Relaxed structures from a DFT study of these cases:
- an O vacancy with added NH near the interface of amorphous Al2O3 on amorphous InGaZnO4
- an O vacancy near the interface of amorphous Al2O3 on amorphous InGaZnO4

They can include metastable forms and reference structures, such as a clean host or a free molecule. Learned potentials proposed many of the starting structures, and made any amorphous part.

A periodic cell (Al52Ga20HIn20NO157Zn20, charge +2), relaxed in HSE06:
271
Lattice="11 0 0 0 11 0 0 0 25.6374" pbc="T T T"
O 7.554 9.473 0.232
O 0.242 9.921 0.231
Ga 8.287 3.759 0.296
In 2.574 3.975 0.495
O 5.669 7.204 0.631
Zn 6.914 0.241 0.679
Zn 3.518 0.573 0.687
In 9.389 9.093 1.039
Ga 5.676 5.324 1.052
O 8.975 5.335 1.055
In 10.941 6.149 1.14
In 3.561 7.534 1.074
O 1.379 7.729 1.131
O 5.828 3.244 1.164
O 3.826 5.409 1.318
O 9.079 2.693 1.601
Zn 10.99 2.915 1.616
O 3.317 9.858 1.626
O 0.388 0.98 1.723
O 3.059 2.236 1.656
Zn 1.44 9.672 1.812
O 0.911 4.51 2.191
O 5.817 0.321 2.365
O 9.649 7.559 2.512
O 8.772 10.607 2.456
Ga 5.782 2.148 2.561
O 6.379 5.607 2.835
Zn 8.434 5.837 2.888
Ga 10.338 0.327 3.055
O 4.284 7.743 3.072
Ga 2.844 2.062 3.449
Zn 8.845 2.908 3.492
O 0.387 9.766 3.479
In 4.243 9.928 3.495
O 1.057 6.752 3.745
O 7.139 2.139 3.817
O 4.595 2.732 3.883
Zn 4.971 4.739 3.926
Ga 10.737 8.016 3.934
Ga 1.351 4.915 3.97
In 7.344 10.96 4.095
O 2.924 0.43 4.241
O 9.331 4.596 4.226
In 6.014 7.385 4.242
Zn 2.875 7.166 4.265
O 1.642 3.063 4.355
O 10.108 1.5 4.458
O 5.993 9.443 4.46
O 3.213 5.235 4.591
O 7.898 6.97 4.946
Zn 1.57 10.22 5.015
O 2.954 8.89 5.112
O 8.723 10.118 5.445
Ga 5.76 2.498 5.455
O 6.17 4.316 5.5
Zn 0.166 2.987 5.638
O 10.637 8.201 5.734
O 6.632 0.982 5.94
O 0.878 4.952 5.928
In 8.258 5.086 5.884
O 5.071 6.909 6.1
In 9.771 0.568 6.41
In 2.823 4.132 6.403
In 8.642 8.286 6.49
O 4.208 2.446 6.595
Zn 0.294 6.615 6.681
O 0.798 10.798 6.714
In 3.893 8.374 6.888
Zn 2.831 0.995 7
O 9.815 2.621 7.031
O 1.578 2.564 7.154
Zn 5.677 5.444 7.287
O 9.384 6.387 7.293
O 4.201 10.469 7.273
O 1.755 7.778 7.567
In 6.401 10.883 7.626
O 7.476 4.474 7.722
O 7.089 8.899 7.76
Ga 0.813 9.365 7.887
O 8.476 0.485 8.109
O 4.049 4.587 8.09
In 8.121 2.61 8.401
Ga 4.454 2.741 8.532
O 6.132 1.933 8.64
In 0.278 3.039 8.718
O 10.159 9.143 8.7
Zn 8.575 5.628 8.916
O 4.239 8.392 8.993
O 3.372 1.216 9.104
O 6.011 6.17 9.209
Ga 3.92 10.291 9.163
O 2.004 9.84 9.314
Zn 2.287 7.732 9.518
O 9.471 3.893 9.552
In 6.346 8.204 9.561
O 10.979 1.232 9.686
O 5.73 10.427 9.803
In 9.423 10.942 9.905
O 1.699 3.885 9.969
Zn 1.701 0.581 10.107
Ga 4.681 5.3 10.126
O 8.378 7.138 10.199
Ga 10.036 8.008 10.246
O 0.527 6.989 10.275
O 4.558 3.437 10.36
Zn 6.188 1.323 10.515
O 8.144 1.529 10.573
O 3.239 6.458 10.652
Ga 2.92 3.015 11.157
In 1.367 5.425 11.362
O 9.892 9.507 11.359
In 9.2 2.99 11.488
O 2.277 1.406 11.739
Zn 7.424 6.233 11.747
O 3.5 9.373 11.774
O 5.432 5.886 11.87
Ga 4.311 7.512 11.865
O 5.984 8.453 11.918
O 5.412 1.176 12.238
O 0.001 3.319 12.227
Zn 5.181 10.299 12.217
O 8.186 4.561 12.386
O 2.788 4.264 12.479
O 10.24 0.775 12.934
Ga 0.994 1.436 13.037
Ga 10.583 9.88 13.084
O 8.107 7.527 13.152
O 0.781 8.384 13.234
Zn 4.301 4.985 13.344
O 0.547 5.651 13.256
Ga 2.501 9.168 13.299
O 3.48 7.357 13.471
Ga 5.956 1.941 13.76
O 5.73 3.763 13.831
Al 0.169 4.038 13.816
H 8.827 7.328 13.759
Ga 6.635 8.396 13.789
Al 7.459 4.08 13.884
O 1.436 10.728 13.883
O 7.852 2.318 13.994
O 6.254 10.147 14.098
Al 0.732 6.988 14.319
O 1.061 2.631 14.373
O 9.457 9.845 14.551
In 9.241 0.953 14.888
O 7.535 5.348 15.108
O 3.135 9.228 15.084
O 10.245 7.188 15.209
N 10.15 4.421 15.341
O 4.181 5.657 15.343
Al 3.681 7.477 15.311
O 5.823 7.513 15.259
O 5.28 1.391 15.408
O 1.978 6.673 15.486
Al 1.912 10.363 15.705
Al 6.129 10.842 15.722
O 2.983 3.393 15.918
Al 5.865 5.666 15.903
Al 9.037 6.049 15.919
Al 9.835 8.793 15.908
Al 1.301 2.501 16.135
Al 2.566 5.088 16.078
O 0.489 4.328 16.157
O 7.769 0.238 16.271
O 2.129 0.962 16.313
O 10.427 1.872 16.399
O 8.347 7.925 16.392
O 0.419 9.545 16.371
Al 4.52 2.704 16.457
O 5.699 4.021 16.759
O 5.556 9.595 16.8
Al 9.622 3.429 16.902
Al 6.673 8.1 16.968
O 3.824 7.602 17.245
O 7.963 2.743 17.331
O 8.818 5.072 17.405
O 6.51 6.298 17.483
O 2.692 10.094 17.641
Al 7.163 4.296 17.73
Al 7.834 1.067 17.843
O 2.407 5.219 17.826
Al 4.169 9.224 17.828
O 4.212 1.862 17.951
O 1.443 2.561 18.062
Al 0.908 9.516 18.115
Al 2.56 0.98 18.164
Al 2.681 6.848 18.39
O 10.246 3.424 18.614
O 1.31 7.884 18.58
O 6.403 0.461 18.655
Al 1.085 4.291 18.683
O 6.802 8.458 18.73
O 10.175 9.051 18.677
O 0.859 0.17 18.84
O 9.301 0.765 18.776
Al 10.864 1.741 18.802
O 0.025 5.7 18.912
Al 7.166 6.741 19.225
Al 9.374 5.012 19.314
O 7.39 4.667 19.438
Al 10.627 7.393 19.353
Al 5.039 1.434 19.509
O 8.885 6.782 19.484
O 4.527 9.262 19.608
Al 9.441 10.262 19.714
Al 6.347 9.9 19.818
O 3.276 0.794 19.902
O 3.43 6.693 19.968
O 1.856 4.221 20.35
O 5.899 6.346 20.4
O 0.467 1.868 20.511
O 5.909 2.734 20.476
O 7.946 10.193 20.545
Al 0.977 0.141 20.765
Al 6.093 4.572 20.839
Al 4.819 7.72 20.77
O 2.023 9.685 20.847
O 5.507 0.28 20.895
O 9.754 4.645 21.014
Al 3.725 10.374 20.982
Al 2.925 5.445 21.097
O 0.083 7.414 21.057
O 10.415 10.375 21.122
O 6.188 8.744 21.442
Al 1.306 2.983 21.513
O 4.34 4.531 21.663
Al 6.553 1.608 21.831
Al 1.625 8.133 21.806
Al 0.043 5.737 21.88
O 3.603 8.267 22.007
O 1.827 6.268 22.192
Al 7.555 9.595 22.161
O 8.211 2.315 22.258
O 7.138 4.825 22.335
Al 8.804 4.155 22.424
O 2.682 2.415 22.515
O 0.995 0.414 22.565
O 0.487 3.989 22.664
O 3.835 10.897 22.782
Al 4.121 3.33 22.941
Al 10.577 10.223 22.904
O 6.954 0.085 23.017
O 9.032 9.063 23.003
O 5.573 2.345 23.146
O 9.774 5.91 23.145
Al 2.453 0.824 23.331
O 0.732 8.831 23.289
O 5.002 6.455 23.581
Al 4.131 7.927 23.642
Al 6.549 5.77 23.717
Al 9.266 7.449 23.776
Al 5.32 10.84 23.756
Al 8.669 1.705 23.873
O 9.968 0.526 24.187
O 9.294 3.519 24.188
O 7.559 7.169 24.187
O 5.354 9.131 24.242
Al 0.077 3.943 24.337
O 4.049 3.474 24.697
O 2.818 8.073 24.775
O 2.121 0.54 24.988
Al 5.696 2.635 25.032
Al 1.026 8.401 25.022
O 6.682 4.628 25.106
O 7.481 1.957 25.186
O 0.991 5.138 25.227
O 10.25 7.669 25.24
Al 6.544 8.228 25.191
O 5.177 0.806 25.252
O 0.552 2.579 25.335
Al 0.411 0.757 25.496

A periodic cell (Al52Ga20HIn20NO157Zn20, charge +1, net moment 1 μB), relaxed in HSE06:
271
Lattice="11 0 0 0 11 0 0 0 25.6374" pbc="T T T"
O 7.565 9.467 0.222
O 0.251 9.911 0.228
Ga 8.297 3.758 0.298
In 2.578 3.959 0.489
O 5.683 7.197 0.633
Zn 6.912 0.234 0.657
Zn 3.53 0.558 0.67
In 9.397 9.079 1.04
Ga 5.679 5.314 1.058
O 8.975 5.333 1.069
In 10.948 6.135 1.139
In 3.567 7.524 1.065
O 1.383 7.716 1.119
O 5.833 3.234 1.164
O 3.829 5.402 1.293
O 3.059 2.218 1.644
O 9.082 2.688 1.603
Zn 10.992 2.896 1.614
O 3.329 9.832 1.601
O 0.389 0.964 1.722
Zn 1.451 9.654 1.814
O 0.92 4.487 2.182
O 5.822 0.305 2.339
O 9.656 7.544 2.512
O 8.794 10.582 2.464
Ga 5.802 2.128 2.561
O 6.376 5.582 2.845
Zn 8.438 5.817 2.917
Ga 10.359 0.302 3.072
O 4.283 7.716 3.069
Ga 2.848 2.034 3.442
Zn 8.856 2.879 3.505
O 0.405 9.739 3.484
In 4.253 9.895 3.48
O 1.063 6.721 3.724
O 7.155 2.098 3.818
O 4.603 2.693 3.882
Ga 10.748 7.989 3.937
Zn 4.99 4.7 3.959
Ga 1.353 4.881 3.969
In 7.362 10.928 4.1
O 2.916 0.38 4.185
O 9.322 4.569 4.245
Zn 2.879 7.129 4.266
In 6.011 7.349 4.262
O 1.639 3.023 4.356
O 6.012 9.406 4.417
O 10.115 1.473 4.471
O 3.216 5.195 4.581
O 7.894 6.924 4.969
Zn 1.591 10.19 5.034
O 2.958 8.845 5.126
Ga 5.74 2.446 5.478
O 6.177 4.257 5.525
O 8.736 10.09 5.462
Zn 0.165 2.964 5.671
O 10.63 8.151 5.733
O 6.592 0.913 5.926
O 0.877 4.926 5.91
In 8.263 5.038 5.925
O 5.057 6.861 6.106
In 9.767 0.551 6.442
In 2.818 4.092 6.404
In 8.644 8.251 6.516
O 4.186 2.394 6.599
Zn 0.284 6.573 6.698
O 0.8 10.757 6.727
In 3.872 8.316 6.919
O 9.792 2.607 7.05
Zn 2.801 0.964 7.064
O 1.554 2.554 7.185
Zn 5.677 5.414 7.331
O 9.391 6.344 7.322
O 4.176 10.415 7.276
O 1.724 7.724 7.604
In 6.393 10.849 7.641
O 7.479 4.45 7.767
O 7.068 8.851 7.756
Ga 0.802 9.332 7.919
O 8.469 0.447 8.125
O 4.029 4.548 8.069
In 8.129 2.586 8.486
O 6.127 1.908 8.649
Ga 4.453 2.718 8.55
O 10.15 9.086 8.723
In 0.271 3.028 8.78
Zn 8.604 5.578 8.973
O 4.217 8.34 9.014
O 3.373 1.175 9.093
O 5.963 6.144 9.232
Ga 3.908 10.232 9.166
O 1.993 9.789 9.331
O 0.005 1.164 9.637
O 9.481 3.849 9.629
Zn 2.211 7.632 9.561
In 6.33 8.175 9.584
O 5.728 10.394 9.771
In 9.427 10.92 9.932
O 1.672 3.895 10.031
Zn 1.721 0.54 10.117
Ga 4.634 5.305 10.175
O 8.336 7.125 10.206
Ga 10.007 7.966 10.293
O 4.537 3.442 10.36
O 0.469 6.907 10.401
Zn 6.2 1.248 10.53
O 8.151 1.514 10.564
O 3.178 6.421 10.697
Ga 2.919 3.037 11.185
O 9.906 9.486 11.374
In 1.198 5.303 11.564
O 2.285 1.409 11.717
In 9.178 2.915 11.662
Zn 7.366 6.196 11.771
O 3.4 9.365 11.799
O 5.382 5.895 11.903
Ga 4.237 7.501 11.878
O 5.885 8.482 11.915
O 5.31 1.218 12.208
O 0.03 3.376 12.32
O 8.117 4.55 12.336
Zn 5.027 10.337 12.315
O 2.807 4.255 12.539
O 10.21 0.806 12.83
Ga 0.947 1.475 12.945
O 8.056 7.592 13.109
Ga 10.576 9.898 13.096
Ga 2.398 9.063 13.317
Zn 4.361 4.924 13.391
O 0.658 8.315 13.385
O 0.418 5.591 13.503
O 3.403 7.357 13.486
Ga 5.974 2.027 13.675
O 7.851 2.173 13.7
H 8.669 7.227 13.751
Ga 6.552 8.415 13.754
O 1.36 10.698 13.81
O 5.889 3.837 13.961
Al 7.718 4.112 14.004
Al 0.099 3.961 14.107
O 6.191 10.169 14.071
O 1.041 2.49 14.393
Al 0.584 6.957 14.535
O 9.466 9.937 14.561
In 9.25 1.05 14.86
N 9.374 3.78 14.855
O 7.454 5.618 15.028
O 3.084 9.243 15.086
O 4.13 5.678 15.348
Al 3.635 7.488 15.323
O 5.71 7.609 15.262
O 5.33 1.464 15.352
O 10.095 7.17 15.464
O 1.942 6.729 15.6
Al 1.868 10.408 15.616
Al 6.132 10.915 15.671
Al 5.825 5.689 15.841
O 3.084 3.385 15.867
Al 9.806 8.914 15.94
O 0.69 4.271 16.03
Al 1.427 2.513 16.121
Al 2.449 5.039 16.07
O 7.768 0.296 16.233
Al 8.564 6.467 16.168
O 2.211 0.949 16.294
Al 4.601 2.743 16.429
O 8.191 8.256 16.382
O 0.424 9.595 16.357
O 10.508 1.836 16.475
Al 9.757 3.492 16.722
O 5.754 4.092 16.775
O 5.495 9.74 16.807
Al 6.509 8.236 16.946
O 8.905 5.084 17.225
O 8.047 2.746 17.321
O 6.702 6.395 17.347
O 3.909 7.643 17.278
Al 7.264 4.261 17.664
O 2.692 10.124 17.698
Al 7.868 1.087 17.817
O 2.486 5.214 17.839
O 4.287 1.885 17.922
Al 4.157 9.284 17.859
Al 2.613 1.002 18.144
O 1.528 2.559 18.051
Al 0.947 9.55 18.09
Al 2.719 6.856 18.36
O 10.316 3.482 18.51
Al 1.145 4.29 18.65
O 1.354 7.912 18.555
O 10.201 9.071 18.631
O 6.455 0.485 18.671
Al 10.877 1.758 18.67
O 6.715 8.475 18.723
O 0.859 0.189 18.828
O 9.314 0.774 18.766
O 0.099 5.721 18.906
Al 9.445 5.026 19.232
Al 7.191 6.769 19.164
O 8.929 6.809 19.314
Al 10.686 7.416 19.298
O 7.44 4.729 19.351
Al 5.089 1.474 19.485
O 4.527 9.317 19.638
Al 9.466 10.275 19.687
Al 6.354 9.938 19.819
O 3.321 0.85 19.884
O 3.453 6.716 19.956
O 1.878 4.226 20.342
O 0.451 1.903 20.449
O 5.932 6.371 20.353
O 5.962 2.78 20.453
O 7.972 10.15 20.52
Al 0.959 0.183 20.73
Al 6.129 4.605 20.803
Al 4.832 7.746 20.754
O 5.543 0.33 20.897
O 2.035 9.737 20.851
O 9.752 4.691 20.956
O 0.088 7.452 21.021
Al 3.729 10.436 20.96
Al 2.938 5.459 21.072
O 10.421 10.382 21.11
Al 1.296 2.987 21.48
O 6.187 8.765 21.457
O 4.365 4.557 21.645
Al 6.58 1.645 21.82
Al 0.046 5.762 21.827
Al 1.64 8.16 21.784
O 3.598 8.251 22.004
Al 7.574 9.605 22.15
O 8.241 2.337 22.249
O 1.817 6.273 22.159
O 7.166 4.847 22.307
Al 8.846 4.187 22.399
O 0.989 0.465 22.539
O 2.683 2.445 22.504
O 0.443 3.978 22.632
O 3.844 10.921 22.763
Al 4.133 3.352 22.921
Al 10.592 10.24 22.887
O 6.977 0.099 23.008
O 9.045 9.07 22.997
O 5.592 2.376 23.129
O 9.774 5.926 23.097
Al 2.454 0.846 23.312
O 0.749 8.852 23.277
O 5.021 6.459 23.584
Al 4.138 7.924 23.631
Al 6.565 5.764 23.708
Al 5.334 10.843 23.731
Al 9.273 7.455 23.762
Al 8.685 1.72 23.866
O 9.978 0.53 24.182
O 9.304 3.535 24.192
O 7.572 7.165 24.184
O 5.358 9.135 24.236
Al 0.091 3.927 24.322
O 4.054 3.476 24.683
O 2.824 8.06 24.765
O 2.127 0.53 24.968
Al 5.706 2.644 25.021
Al 1.034 8.397 25.01
O 6.686 4.619 25.097
O 5.184 0.812 25.226
O 7.491 1.96 25.177
O 0.994 5.126 25.214
O 10.261 7.66 25.224
Al 6.548 8.222 25.183
O 0.563 2.568 25.328
Al 0.42 0.744 25.492

A periodic cell (Al52Ga20HIn20NO157Zn20), relaxed in HSE06:
271
Lattice="11 0 0 0 11 0 0 0 25.6374" pbc="T T T"
O 7.56 9.459 0.221
O 0.252 9.9 0.215
Ga 8.298 3.743 0.293
In 2.567 3.949 0.484
Zn 6.912 0.228 0.661
Zn 3.527 0.557 0.676
O 5.688 7.188 0.65
In 9.396 9.075 1.028
Ga 5.67 5.302 1.058
O 8.967 5.316 1.077
In 3.564 7.514 1.064
O 1.377 7.709 1.125
O 5.804 3.222 1.163
In 10.939 6.127 1.154
O 3.819 5.393 1.283
O 3.037 2.215 1.648
O 9.075 2.672 1.602
Zn 10.984 2.88 1.608
O 3.324 9.826 1.595
O 0.377 0.947 1.712
Zn 1.446 9.657 1.808
O 0.904 4.467 2.186
O 5.811 0.294 2.339
O 9.64 7.539 2.5
O 8.781 10.576 2.451
Ga 5.791 2.119 2.56
O 6.359 5.56 2.844
Zn 8.423 5.809 2.921
Ga 10.345 0.292 3.065
O 4.27 7.705 3.061
Ga 2.828 2.027 3.445
Zn 8.85 2.865 3.503
O 0.391 9.732 3.474
In 4.233 9.886 3.478
O 1.041 6.707 3.698
O 7.148 2.088 3.807
O 4.587 2.676 3.877
Ga 10.736 7.981 3.92
Zn 4.973 4.684 3.961
Ga 1.326 4.87 3.969
In 7.345 10.92 4.089
O 2.882 0.364 4.164
O 9.319 4.554 4.243
Zn 2.86 7.109 4.241
In 5.992 7.333 4.25
O 1.623 3.013 4.37
O 5.996 9.391 4.408
O 10.105 1.458 4.466
O 3.193 5.182 4.561
O 7.883 6.9 4.93
Zn 1.564 10.181 5.042
O 2.926 8.831 5.087
O 8.722 10.086 5.445
Ga 5.708 2.435 5.484
O 6.16 4.241 5.517
Zn 0.135 2.965 5.676
O 10.607 8.141 5.709
O 6.569 0.899 5.907
O 0.854 4.935 5.903
In 8.254 5.025 5.92
O 5.035 6.852 6.086
In 9.754 0.534 6.447
In 2.787 4.079 6.388
In 8.622 8.233 6.472
O 4.15 2.375 6.576
Zn 0.272 6.589 6.709
O 0.782 10.745 6.737
In 3.848 8.328 6.877
O 9.763 2.589 7.032
Zn 2.761 0.969 7.076
O 1.514 2.553 7.186
O 4.108 10.431 7.24
Zn 5.643 5.401 7.333
O 9.372 6.352 7.313
O 1.699 7.75 7.607
In 6.382 10.844 7.622
O 7.471 4.451 7.747
O 7.051 8.828 7.705
O 3.994 4.53 8.027
Ga 0.815 9.361 7.98
O 8.459 0.427 8.128
In 8.113 2.575 8.458
Ga 4.432 2.734 8.535
O 6.115 1.946 8.617
In 0.267 3.015 8.809
O 10.167 9.118 8.787
O 4.191 8.348 8.94
Zn 8.568 5.581 8.977
O 3.345 1.207 9.099
Ga 3.899 10.251 9.144
O 5.963 6.096 9.221
O 2.005 9.812 9.386
In 6.302 8.148 9.518
O 0.008 1.129 9.625
O 9.458 3.834 9.59
Zn 2.291 7.636 9.555
O 5.711 10.452 9.649
O 1.687 3.91 10.018
In 9.414 10.911 9.963
Zn 1.728 0.561 10.183
O 8.399 7.081 10.238
Ga 4.705 5.297 10.283
Ga 10.037 7.953 10.307
O 4.557 3.432 10.358
O 0.54 6.958 10.402
Zn 6.156 1.243 10.497
O 8.134 1.502 10.561
O 3.244 6.444 10.727
Ga 2.924 3.055 11.173
In 1.294 5.368 11.549
O 9.81 9.444 11.46
In 9.109 2.966 11.613
O 5.976 8.409 11.564
O 2.283 1.455 11.767
Zn 7.348 6.303 11.875
Ga 4.349 7.519 11.919
O 3.537 9.4 11.857
O 5.406 5.859 11.981
O 5.425 1.055 12.232
O 10.956 3.481 12.217
O 8.07 4.579 12.344
Zn 5.337 10.134 12.365
O 2.852 4.273 12.52
H 8.436 8.372 12.605
O 10.311 0.828 12.863
Ga 1.043 1.493 13.094
Ga 10.663 9.939 13.124
O 8.107 7.667 13.181
O 0.76 8.384 13.386
Ga 2.525 9.117 13.35
Zn 4.382 4.9 13.47
O 0.528 5.65 13.499
O 3.482 7.388 13.521
Ga 6.008 1.955 13.674
O 7.889 2.186 13.717
O 5.878 3.745 13.947
Al 10.944 4.045 13.909
O 1.437 10.754 13.883
Al 7.705 4.086 14.014
O 6.315 10.075 14.175
O 1.005 2.717 14.403
Al 0.659 7.024 14.528
Ga 7.086 8.443 14.479
O 9.49 9.929 14.538
In 9.255 1.062 14.864
N 9.428 4.133 14.915
O 7.345 5.638 15.005
O 3.12 9.254 15.142
O 5.326 1.425 15.359
O 4.15 5.674 15.39
Al 3.687 7.498 15.36
O 5.686 7.604 15.438
O 10.142 7.177 15.47
Al 9.011 5.797 15.643
O 1.97 6.729 15.629
Al 1.898 10.401 15.693
Al 6.151 10.906 15.747
O 3.078 3.394 15.891
Al 9.77 8.885 15.943
Al 5.823 5.749 15.969
Al 2.498 5.058 16.148
Al 1.387 2.554 16.157
O 8.022 8.487 16.159
O 7.786 0.348 16.256
O 2.178 0.989 16.285
O 10.496 1.867 16.401
Al 4.615 2.745 16.418
O 0.404 9.584 16.36
O 0.736 4.273 16.485
Al 9.784 3.514 16.741
O 5.761 4.085 16.794
O 5.514 9.751 16.905
Al 6.517 8.189 17.081
O 8.05 2.791 17.317
O 8.886 5.125 17.288
O 3.881 7.678 17.326
O 6.576 6.38 17.521
Al 7.263 4.317 17.695
O 2.656 10.149 17.672
Al 7.889 1.14 17.834
O 4.291 1.874 17.912
O 2.598 5.244 17.909
Al 4.128 9.314 17.877
Al 2.612 1.019 18.147
O 1.518 2.501 18.128
Al 0.898 9.547 18.096
Al 2.72 6.89 18.411
Al 1.111 4.32 18.474
O 10.281 3.452 18.562
O 1.341 7.935 18.596
O 10.143 9.05 18.61
O 6.484 0.522 18.698
O 9.325 0.787 18.786
Al 10.889 1.771 18.782
O 6.825 8.499 18.804
O 0.826 0.154 18.881
O 0.083 5.733 18.875
Al 7.212 6.751 19.23
Al 9.451 5.018 19.255
Al 10.663 7.404 19.317
O 7.444 4.708 19.408
Al 5.092 1.48 19.482
O 8.934 6.791 19.454
O 4.549 9.322 19.646
Al 9.461 10.274 19.692
Al 6.377 9.963 19.838
O 3.336 0.835 19.876
O 3.455 6.756 20.003
O 1.841 4.254 20.306
O 5.942 6.38 20.42
O 0.443 1.864 20.529
O 5.944 2.779 20.47
O 7.98 10.213 20.567
Al 0.959 0.143 20.765
Al 6.128 4.602 20.816
Al 4.844 7.755 20.785
O 5.542 0.334 20.912
O 2.062 9.725 20.876
O 9.781 4.66 20.978
O 0.117 7.43 21.03
Al 3.747 10.437 20.972
Al 2.927 5.447 21.051
O 10.428 10.323 21.119
Al 1.308 3.02 21.452
O 6.194 8.787 21.488
O 4.353 4.551 21.646
Al 6.573 1.645 21.821
Al 0.071 5.742 21.834
Al 1.662 8.136 21.792
O 3.617 8.263 22.034
O 8.234 2.326 22.249
O 1.843 6.262 22.181
Al 7.582 9.618 22.173
O 7.168 4.83 22.327
Al 8.845 4.172 22.398
O 2.678 2.424 22.482
O 0.986 0.399 22.578
O 0.485 3.982 22.649
O 3.851 10.924 22.778
Al 4.121 3.34 22.912
Al 10.591 10.2 22.901
O 6.984 0.105 23.042
O 9.043 9.056 23.019
O 5.588 2.375 23.136
O 9.79 5.909 23.109
Al 2.45 0.839 23.315
O 0.743 8.807 23.287
O 5.027 6.451 23.62
Al 6.568 5.751 23.718
Al 4.142 7.915 23.651
Al 5.335 10.835 23.745
Al 9.28 7.434 23.766
Al 8.666 1.695 23.862
O 9.963 0.514 24.19
O 9.302 3.52 24.188
O 7.578 7.147 24.197
Al 0.086 3.927 24.322
O 5.356 9.129 24.259
O 4.037 3.462 24.676
O 2.823 8.05 24.777
O 2.129 0.539 24.976
Al 5.695 2.638 25.02
Al 1.031 8.374 25.016
O 6.682 4.606 25.108
O 5.181 0.807 25.236
O 7.485 1.957 25.183
O 0.983 5.122 25.228
O 10.256 7.644 25.236
Al 6.549 8.207 25.19
O 0.556 2.563 25.326
Al 0.414 0.737 25.48
